Relaxed structures from a DFT study of Na on C's site in SiC (P63mc); 4H polytype, hexagonal (h) C site, Na relaxed off the site, like an interstitial beside a vacancy

They can include metastable forms, forms that only their symmetry keeps from distorting, and reference structures, such as a clean host or a free molecule. Many lattices were held, and may come from another functional.

A supercell with the defect (35 C, 1 Na and 36 Si atoms, charge +3), relaxed in r2SCAN:
72
Lattice="9.228 0 0 4.614 7.9917 0 0 0 10.0714" pbc="T T T"
Si 6.162 5.333 0.013
Si 9.332 1.835 1.833
C 1.63 2.715 1.818
C 0.016 0.007 1.854
C 3.087 0 1.888
C 6.163 0.006 1.898
C 4.611 2.675 1.879
C 7.705 2.673 1.854
C 3.085 5.318 1.879
C 6.157 5.329 1.897
C 9.234 5.336 1.887
Si 3.097 1.761 2.51
Si 6.113 1.791 2.475
Si 4.619 4.442 2.517
Si 7.704 4.458 2.502
Si 10.765 4.463 2.509
Si 6.176 7.106 2.502
Si 9.235 7.107 2.522
Si 12.298 7.061 2.475
Na 8.274 1.225 3.742
C 3.042 1.762 4.398
C 6.159 1.799 4.419
C 4.605 4.433 4.409
C 10.737 4.416 4.396
C 7.697 4.475 4.406
C 6.187 7.091 4.404
C 9.243 7.111 4.412
C 12.329 7.097 4.42
Si 3.1 0 5.049
Si 4.569 2.67 5.044
Si 3.059 5.283 5.044
Si 6.13 5.315 5.047
Si 9.241 5.347 5.049
Si 10.728 2.641 5.055
Si 10.753 7.983 5.069
Si 7.45 2.888 5.239
Si 4.688 7.67 5.239
C 4.603 2.656 6.919
C 10.744 2.65 6.928
C 6.146 5.323 6.927
C 9.225 5.33 6.924
C 12.292 5.32 6.919
C 7.691 7.986 6.924
C 10.763 7.989 6.932
C 7.674 2.676 7.006
C 4.617 7.97 7.005
Si 3.07 3.547 7.531
Si 1.56 0.884 7.564
Si 4.609 0.883 7.563
Si 7.667 0.874 7.568
Si 6.102 3.567 7.592
Si 9.237 3.571 7.564
Si 4.603 6.163 7.592
Si 7.691 6.215 7.562
Si 10.76 6.212 7.563
C 1.551 0.89 9.444
C 7.69 0.887 9.445
C 3.107 3.569 9.412
C 9.238 3.56 9.444
C 7.689 6.214 9.449
C 4.618 0.889 9.452
C 6.133 3.565 9.459
C 4.616 6.191 9.459
C 10.77 6.218 9.452
Si 1.593 2.694 9.965
Si 7.669 2.683 9.994
Si 4.62 7.962 9.994
Si 4.611 2.659 10.065
Si 9.23 5.341 10.07
Si 12.299 5.326 10.065
Si 7.704 7.985 10.07
Si 10.764 7.989 10.07

A supercell with the defect (127 C, 1 Na and 128 Si atoms, charge +3), relaxed in r2SCAN:
256
Lattice="12.304 0 0 6.152 10.6556 0 0 0 20.1428" pbc="T T T"
C 0.014 0.005 1.844
Si 12.402 1.834 1.801
C 1.626 2.716 1.806
C 10.777 2.675 1.845
C 3.083 0 1.88
C 6.159 0.003 1.886
C 9.239 0.006 1.894
C 4.622 2.666 1.88
C 7.683 2.678 1.875
C 3.082 5.334 1.88
C 6.152 5.328 1.882
C 9.23 5.327 1.883
C 12.307 5.335 1.879
C 4.623 7.978 1.875
C 7.69 7.994 1.883
C 10.769 7.994 1.885
C 13.848 7.997 1.886
Si 3.104 1.766 2.503
Si 6.15 1.776 2.512
Si 9.186 1.794 2.473
Si 4.616 4.441 2.514
Si 7.687 4.452 2.513
Si 10.774 4.464 2.498
Si 13.847 4.471 2.504
Si 6.16 7.095 2.513
Si 9.236 7.109 2.51
Si 12.309 7.116 2.515
Si 15.379 7.103 2.512
Si 16.912 9.722 2.472
Si 7.714 9.763 2.498
Si 10.778 9.767 2.515
Si 13.841 9.768 2.518
Na 11.376 1.238 3.748
C 3.042 1.763 4.397
C 6.143 1.776 4.408
C 9.244 1.803 4.423
C 4.603 4.435 4.408
C 7.684 4.447 4.411
C 13.814 4.42 4.397
C 10.759 4.487 4.408
C 6.154 7.096 4.411
C 9.237 7.11 4.407
C 12.31 7.113 4.411
C 15.374 7.097 4.409
C 7.724 9.74 4.407
C 10.775 9.77 4.411
C 13.855 9.776 4.414
C 16.948 9.767 4.423
Si 6.154 0.001 5.046
Si 4.594 2.668 5.044
Si 3.068 5.31 5.044
Si 6.136 5.319 5.046
Si 9.193 5.364 5.049
Si 7.703 7.943 5.049
Si 10.774 7.997 5.046
Si 13.843 7.995 5.046
Si 13.807 2.646 5.068
Si 7.648 2.685 5.057
Si 12.313 5.351 5.05
Si 4.609 7.944 5.057
Si 15.365 10.647 5.076
Si 9.251 10.653 5.051
Si 10.524 2.9 5.25
Si 6.232 10.319 5.252
C 9.226 -0.001 6.938
C 4.597 2.657 6.923
C 7.678 2.665 6.935
C 13.818 2.651 6.941
C 6.142 5.322 6.927
C 9.219 5.329 6.93
C 12.297 5.328 6.928
C 15.365 5.318 6.922
C 4.608 7.982 6.934
C 7.686 7.984 6.93
C 10.763 7.99 6.925
C 13.839 7.991 6.925
C 9.224 10.651 6.928
C 12.302 10.654 6.925
C 10.748 2.678 7.014
C 6.155 10.634 7.013
Si 1.557 0.886 7.599
Si 4.612 0.883 7.568
Si 7.676 0.886 7.576
Si 10.744 0.876 7.601
Si 3.066 3.547 7.567
Si 6.13 3.548 7.57
Si 9.177 3.575 7.62
Si 12.311 3.57 7.6
Si 4.6 6.198 7.57
Si 7.676 6.208 7.575
Si 10.761 6.22 7.571
Si 13.837 6.217 7.568
Si 6.146 8.823 7.621
Si 9.229 8.874 7.571
Si 12.3 8.878 7.566
Si 15.371 8.869 7.576
C 1.536 0.884 9.469
C 4.608 0.883 9.451
C 7.685 0.886 9.456
C 10.761 0.885 9.467
C 3.067 3.547 9.452
C 6.141 3.547 9.453
C 9.213 3.554 9.481
C 12.3 3.552 9.469
C 4.605 6.209 9.453
C 7.682 6.211 9.456
C 10.759 6.212 9.454
C 13.835 6.213 9.451
C 6.146 8.865 9.481
C 9.221 8.875 9.454
C 12.299 8.876 9.451
C 15.375 8.876 9.456
Si 4.606 2.659 10.082
Si 7.674 2.659 10.093
Si 10.761 2.665 10.095
Si 13.84 2.663 10.093
Si 6.144 5.323 10.084
Si 9.222 5.334 10.094
Si 12.3 5.332 10.088
Si 15.372 5.324 10.082
Si 7.692 7.983 10.094
Si 10.763 7.99 10.082
Si 13.835 7.989 10.082
Si 16.906 7.981 10.093
Si 6.15 10.651 10.095
Si 9.229 10.65 10.088
Si 12.298 10.651 10.082
Si 15.371 10.651 10.09
C 4.611 2.662 11.962
C 7.685 2.663 11.968
C 10.763 2.664 11.969
C 13.84 2.663 11.968
C 6.149 5.326 11.963
C 9.225 5.33 11.969
C 12.301 5.329 11.966
C 15.377 5.326 11.962
C 7.69 7.989 11.969
C 10.765 7.991 11.962
C 13.839 7.991 11.962
C 16.914 7.989 11.967
C 6.15 10.654 11.968
C 9.228 10.653 11.965
C 12.302 10.654 11.962
C 15.377 10.654 11.966
Si 3.077 1.775 12.593
Si 6.149 1.774 12.593
Si 9.225 1.776 12.594
Si 12.304 1.776 12.595
Si 4.612 4.439 12.591
Si 7.687 4.441 12.595
Si 10.765 4.443 12.595
Si 13.841 4.442 12.593
Si 6.151 7.102 12.595
Si 9.23 7.106 12.597
Si 12.303 7.106 12.594
Si 15.376 7.103 12.593
Si 7.692 9.767 12.595
Si 10.767 9.767 12.594
Si 13.839 9.767 12.593
Si 16.916 9.766 12.594
C 3.08 1.777 14.482
C 6.155 1.776 14.482
C 9.23 1.778 14.484
C 12.307 1.778 14.484
C 4.616 4.442 14.482
C 7.692 4.442 14.485
C 10.769 4.444 14.484
C 13.844 4.444 14.482
C 6.155 7.106 14.485
C 9.233 7.107 14.485
C 12.307 7.108 14.484
C 15.381 7.108 14.482
C 7.694 9.769 14.484
C 10.77 9.769 14.484
C 13.844 9.769 14.484
C 16.92 9.769 14.484
Si 0.002 0 15.093
Si 3.081 0 15.097
Si 6.154 0.001 15.102
Si 9.227 0 15.097
Si 1.542 2.667 15.092
Si 4.619 2.664 15.095
Si 7.69 2.665 15.098
Si 10.766 2.667 15.093
Si 3.078 5.333 15.095
Si 6.153 5.329 15.101
Si 9.229 5.332 15.099
Si 12.306 5.333 15.097
Si 4.614 7.992 15.098
Si 7.693 7.992 15.099
Si 10.769 7.994 15.103
Si 13.843 7.994 15.102
C 0.003 0 16.986
C 3.083 0 16.989
C 6.156 0.001 16.994
C 9.228 0 16.989
C 1.546 2.669 16.985
C 4.623 2.663 16.983
C 7.691 2.664 16.989
C 10.767 2.668 16.986
C 6.155 5.33 16.991
C 9.231 5.333 16.989
C 12.307 5.335 16.989
C 15.384 5.336 16.983
C 4.615 7.993 16.989
C 7.696 7.992 16.989
C 10.77 7.995 16.994
C 13.845 7.995 16.994
Si 1.546 0.888 17.585
Si 4.619 0.889 17.611
Si 7.691 0.889 17.612
Si 10.764 0.887 17.588
Si 3.094 3.563 17.583
Si 6.155 3.554 17.609
Si 9.222 3.559 17.593
Si 12.308 3.559 17.585
Si 4.618 6.217 17.609
Si 7.691 6.217 17.612
Si 10.767 6.22 17.612
Si 13.846 6.22 17.611
Si 6.155 8.871 17.593
Si 9.232 8.879 17.612
Si 12.307 8.881 17.617
Si 15.381 8.88 17.612
C 1.548 0.891 19.494
C 4.619 0.89 19.514
C 7.693 0.89 19.517
C 10.766 0.888 19.496
C 3.116 3.575 19.479
C 6.156 3.555 19.51
C 9.212 3.566 19.497
C 12.312 3.559 19.494
C 4.619 6.217 19.51
C 7.691 6.216 19.514
C 10.767 6.218 19.513
C 13.846 6.219 19.514
C 6.156 8.858 19.497
C 9.23 8.879 19.513
C 12.307 8.881 19.517
C 15.384 8.881 19.517
Si 1.598 2.699 20.011
Si 10.742 2.686 20.037
Si 6.158 10.624 20.037
Si 6.156 -0.001 20.133
Si 4.631 2.664 20.126
Si 7.683 2.667 20.118
Si 3.084 5.342 20.126
Si 6.155 5.329 20.13
Si 9.228 5.34 20.127
Si 12.307 5.344 20.124
Si 4.613 7.984 20.118
Si 7.7 7.986 20.127
Si 10.771 7.995 20.132
Si 13.843 7.996 20.133
Si 9.243 10.65 20.124
Si 15.378 10.654 20.122

A supercell with the defect (35 C, 1 Na and 36 Si atoms, charge +3), relaxed in HSE06 with r2SCAN's correction to the forces for the k-mesh:
72
Lattice="9.2062 0 0 4.6031 7.9728 0 0 0 10.0483" pbc="T T T"
Si 6.142 5.319 0.013
C 0.013 0.007 1.847
Si 9.308 1.832 1.816
C 1.623 2.709 1.811
C 7.684 2.667 1.847
C 3.078 0 1.882
C 6.147 0.006 1.893
C 4.599 2.668 1.876
C 3.075 5.307 1.876
C 6.14 5.317 1.892
C 9.21 5.324 1.882
Si 3.089 1.76 2.503
Si 6.103 1.788 2.47
Si 4.609 4.434 2.509
Si 7.687 4.45 2.494
Si 10.74 4.455 2.503
Si 6.161 7.092 2.494
Si 9.214 7.093 2.515
Si 12.271 7.051 2.47
Na 8.291 1.247 3.746
C 3.037 1.765 4.387
C 6.153 1.801 4.407
C 4.599 4.43 4.397
C 10.716 4.411 4.385
C 7.684 4.471 4.394
C 6.176 7.083 4.392
C 9.225 7.102 4.401
C 12.304 7.091 4.408
Si 3.094 0.006 5.036
Si 10.699 2.637 5.043
Si 4.558 2.667 5.029
Si 3.051 5.275 5.029
Si 6.118 5.308 5.032
Si 9.221 5.339 5.036
Si 10.73 7.97 5.055
Si 7.424 2.89 5.231
Si 4.676 7.644 5.231
C 10.718 2.645 6.912
C 4.592 2.65 6.901
C 6.13 5.312 6.908
C 9.202 5.318 6.907
C 12.262 5.31 6.901
C 7.671 7.968 6.907
C 10.736 7.971 6.914
C 7.654 2.67 6.992
C 4.604 7.953 6.991
Si 1.553 0.881 7.547
Si 4.594 0.88 7.545
Si 3.06 3.538 7.511
Si 9.212 3.562 7.547
Si 7.668 6.199 7.544
Si 10.731 6.196 7.545
Si 7.645 0.871 7.551
Si 6.082 3.558 7.575
Si 4.588 6.146 7.575
C 1.538 0.885 9.424
C 4.599 0.883 9.429
C 7.664 0.881 9.424
C 9.208 3.547 9.424
C 3.095 3.558 9.388
C 6.108 3.554 9.437
C 4.598 6.17 9.437
C 7.663 6.195 9.426
C 10.736 6.199 9.429
Si 1.588 2.689 9.938
Si 4.594 2.651 10.042
Si 7.643 2.677 9.968
Si 9.203 5.327 10.046
Si 12.264 5.312 10.042
Si 4.604 7.939 9.967
Si 7.68 7.965 10.046
Si 10.733 7.969 10.046

A supercell with the defect (35 C, 1 Na and 36 Si atoms, charge +3), relaxed in PBEsol with r2SCAN's correction to the forces for the k-mesh:
72
Lattice="9.2371 0 0 4.6185 7.9995 0 0 0 10.0796" pbc="T T T"
Si 6.163 5.337 0.014
Si 10.767 7.995 -0.001
Si 9.337 1.837 1.802
C 1.633 2.721 1.816
C 0.012 0.002 1.853
C 3.088 -0.001 1.888
C 6.166 0.005 1.899
C 4.614 2.677 1.882
C 7.706 2.678 1.852
C 3.086 5.326 1.881
C 6.16 5.335 1.898
C 9.24 5.342 1.888
Si 3.1 1.766 2.511
Si 6.126 1.793 2.479
Si 4.624 4.449 2.516
Si 7.711 4.464 2.5
Si 10.776 4.471 2.51
Si 6.181 7.115 2.5
Si 9.245 7.117 2.523
Si 12.312 7.078 2.479
Na 8.352 1.274 3.774
C 3.048 1.771 4.401
C 6.173 1.805 4.418
C 4.614 4.445 4.409
C 10.752 4.426 4.397
C 7.711 4.489 4.404
C 6.201 7.106 4.403
C 9.258 7.126 4.414
C 12.345 7.115 4.42
Si 4.574 2.676 5.044
Si 3.061 5.294 5.043
Si 6.137 5.325 5.047
Si 3.106 0.005 5.052
Si 10.741 2.648 5.059
Si 9.253 5.358 5.051
Si 10.769 7.998 5.069
Si 7.436 2.906 5.252
Si 4.693 7.661 5.25
C 4.606 2.657 6.921
C 10.752 2.653 6.934
C 6.151 5.33 6.929
C 9.232 5.336 6.929
C 12.301 5.327 6.921
C 7.697 7.994 6.929
C 10.772 7.997 6.936
C 7.679 2.678 7.02
C 4.619 7.978 7.019
Si 3.069 3.549 7.532
Si 1.558 0.883 7.571
Si 4.61 0.882 7.568
Si 7.669 0.872 7.576
Si 6.101 3.57 7.598
Si 9.242 3.573 7.571
Si 4.603 6.165 7.597
Si 7.694 6.219 7.567
Si 10.766 6.217 7.568
C 3.106 3.57 9.415
C 1.543 0.887 9.455
C 4.614 0.885 9.458
C 7.688 0.883 9.455
C 6.126 3.566 9.467
C 9.239 3.559 9.455
C 4.612 6.188 9.466
C 7.688 6.215 9.456
C 10.771 6.219 9.458
Si 1.594 2.698 9.97
Si 7.667 2.686 10
Si 4.618 7.965 10
Si 4.609 2.659 10.074
Si 9.233 5.345 10.078
Si 12.304 5.33 10.074
Si 7.705 7.991 10.079
